Relaxed structures from a DFT study of Cl at the Σ9 (221)[1-10] symmetric tilt grain boundary in fcc Cu

They can include metastable forms and reference structures, such as a clean host or a free molecule. Learned potentials proposed many of the starting structures, and made any amorphous part.

A slab (ClCu159), relaxed in r2SCAN with the first 24 atoms held:
160
Lattice="5.0567 7.5851 0 -5.0567 7.5851 0 0 0 36.21" pbc="T T F"
Cu -3.795 8.882 16.549
Cu -1.267 8.882 16.549
Cu 1.262 8.882 16.549
Cu 3.79 8.882 16.549
Cu -2.531 6.708 17.066
Cu -0.002 6.707 17.066
Cu 2.526 6.708 17.066
Cu -0.002 14.293 17.066
Cu -1.267 4.665 17.564
Cu 1.262 4.665 17.564
Cu -1.267 12.25 17.564
Cu 1.262 12.25 17.564
Cu -0.002 0.872 18.65
Cu -2.531 8.457 18.65
Cu -0.002 8.457 18.65
Cu 2.526 8.457 18.65
Cu -1.267 2.915 19.148
Cu 1.262 2.915 19.148
Cu -1.267 10.5 19.148
Cu 1.262 10.5 19.148
Cu -2.531 5.089 19.665
Cu -0.002 5.089 19.665
Cu 2.526 5.089 19.665
Cu -0.002 12.674 19.665
Cu -2.525 6.701 6.48
Cu 0.002 6.701 6.479
Cu 2.531 6.701 6.479
Cu 0.002 14.286 6.48
Cu -1.261 4.63 6.991
Cu 1.267 4.63 6.99
Cu -1.262 12.215 6.99
Cu 1.267 12.215 6.991
Cu 0.003 2.545 7.545
Cu -2.525 10.13 7.544
Cu 0.003 10.13 7.544
Cu 2.532 10.13 7.545
Cu -3.789 8.056 8.107
Cu -1.261 8.056 8.106
Cu 1.267 8.055 8.106
Cu 3.796 8.055 8.107
Cu -2.525 5.919 8.774
Cu 0.004 5.919 8.773
Cu 2.532 5.919 8.774
Cu 0.003 13.504 8.774
Cu -1.261 3.785 9.338
Cu 1.267 3.785 9.338
Cu -1.261 11.37 9.338
Cu 1.267 11.37 9.338
Cu 0.003 1.676 9.926
Cu -2.525 9.261 9.927
Cu 0.003 9.261 9.927
Cu 2.532 9.261 9.926
Cu -3.79 7.175 10.536
Cu -1.262 7.175 10.535
Cu 1.266 7.175 10.536
Cu 3.795 7.175 10.537
Cu -2.527 5.055 11.121
Cu 0.001 5.056 11.121
Cu 2.53 5.055 11.121
Cu 0.001 12.64 11.121
Cu -1.263 2.941 11.71
Cu 1.265 2.941 11.71
Cu -1.263 10.526 11.711
Cu 1.266 10.526 11.71
Cu 0.001 0.848 12.329
Cu -2.527 8.433 12.329
Cu 0.001 8.433 12.329
Cu 2.529 8.433 12.329
Cu -3.791 6.33 12.911
Cu -1.263 6.331 12.911
Cu 1.265 6.33 12.91
Cu 3.794 6.33 12.911
Cu -2.528 4.203 13.486
Cu 0 4.203 13.486
Cu 2.529 4.203 13.486
Cu 0 11.788 13.486
Cu -1.264 2.109 14.117
Cu 1.264 2.109 14.117
Cu -1.264 9.694 14.117
Cu 1.264 9.694 14.117
Cu 0 0.018 14.721
Cu -2.529 7.603 14.721
Cu 0 7.603 14.721
Cu 2.528 7.603 14.72
Cu -1.265 5.471 15.247
Cu 1.263 5.471 15.246
Cu -1.265 13.056 15.247
Cu 1.264 13.056 15.246
Cu -0.001 3.353 15.889
Cu -2.529 10.938 15.889
Cu -0.001 10.938 15.89
Cu 2.528 10.938 15.889
Cu -3.793 7.144 20.323
Cu -1.265 7.145 20.327
Cu 1.263 7.145 20.325
Cu 3.792 7.145 20.324
Cu 0 1.677 20.966
Cu -2.529 9.262 20.967
Cu 0 9.262 20.968
Cu 2.528 9.262 20.966
Cu -1.265 3.811 21.488
Cu 1.263 3.808 21.493
Cu -1.265 11.392 21.492
Cu 1.264 11.393 21.493
Cu -2.53 5.902 22.1
Cu 0 5.902 22.1
Cu 2.529 5.899 22.094
Cu -0.001 13.484 22.094
Cu -3.792 7.994 22.727
Cu -1.264 7.995 22.732
Cu 1.263 7.994 22.727
Cu 3.793 7.995 22.723
Cu -0.001 2.537 23.298
Cu -2.527 10.118 23.306
Cu 0 10.118 23.306
Cu 2.531 10.123 23.298
Cu -1.264 4.643 23.883
Cu 1.265 4.639 23.881
Cu -1.264 12.22 23.886
Cu 1.264 12.223 23.881
Cu -2.526 6.74 24.515
Cu 0 6.74 24.515
Cu 2.53 6.731 24.494
Cu 0.001 14.317 24.494
Cu -3.791 8.847 25.092
Cu -1.263 8.844 25.11
Cu 1.266 8.847 25.093
Cu 3.794 8.847 25.083
Cu 0.005 3.378 25.672
Cu -2.525 10.957 25.681
Cu 0 10.957 25.682
Cu 2.526 10.963 25.672
Cu -1.262 5.47 26.283
Cu 1.265 5.473 26.268
Cu -1.261 13.049 26.278
Cu 1.269 13.058 26.267
Cu -2.524 7.595 26.913
Cu 0.001 7.595 26.914
Cu 2.531 7.576 26.858
Cu 0.002 15.161 26.859
Cu -1.261 2.122 27.415
Cu 1.289 2.115 27.456
Cu -1.262 9.732 27.506
Cu 1.245 9.7 27.456
Cu 2.537 4.24 28.082
Cu -2.534 4.258 28.082
Cu 0.01 4.258 28.082
Cu -0.004 11.825 28.081
Cu -1.261 6.307 28.646
Cu 1.284 6.317 28.65
Cu 3.795 6.325 28.638
Cu -3.807 6.317 28.65
Cu -0.009 0.828 29.197
Cu 2.543 8.413 29.197
Cu -2.55 8.415 29.278
Cu 0.027 8.415 29.277
Cu -1.262 2.909 29.715
Cu 1.204 2.934 29.716
Cu 1.328 10.52 29.716
Cl -1.261 8.9 31.091
